Relaxed crystal structures

ZnGeSb2 (P-42c), relaxed in r2SCAN+rVV10:
{"group": "P-42c", "cell": {"a": 6.084, "c": 12.134}, "sites": [["Zn", "2e", 0, 0, 0], ["Zn", "2d", 0, 0.5, 0.25], ["Ge", "2f", 0.5, 0.5, 0], ["Ge", "2b", 0.5, 0, 0.25], ["Sb", "8n", 0.2421, 0.2467, 0.1248]]}

CdGeAs2 (Pna21), relaxed in r2SCAN+rVV10:
{"group": "Pna2_1", "cell": {"a": 7.046, "b": 8.346, "c": 6.788}, "sites": [["Cd", "4a", 0.0919, 0.6226, 0.995], ["Ge", "4a", 0.0714, 0.1271, -0.0077], ["As", "4a", 0.062, 0.1138, 0.3524], ["As", "4a", 0.0992, 0.6357, 0.3831]]}

ZnSnP2 (Pmc21), relaxed in r2SCAN+rVV10:
{"group": "Pmc2_1", "cell": {"a": 3.972, "b": 6.869, "c": 6.552}, "sites": [["Zn", "2a", 0, 0.3302, 0], ["Sn", "2b", 0.5, 0.8335, -0.0005], ["P", "2a", 0, 0.3492, 0.362], ["P", "2b", 0.5, 0.8185, 0.384]]}

ZnGeAs2 (Pmc21), relaxed in r2SCAN+rVV10:
{"group": "Pmc2_1", "cell": {"a": 3.948, "b": 6.889, "c": 6.548}, "sites": [["Zn", "2a", 0, 0.3258, 0], ["Ge", "2b", 0.5, 0.8403, -0.0042], ["As", "2a", 0, 0.3382, 0.3726], ["As", "2b", 0.5, 0.8307, 0.3688]]}
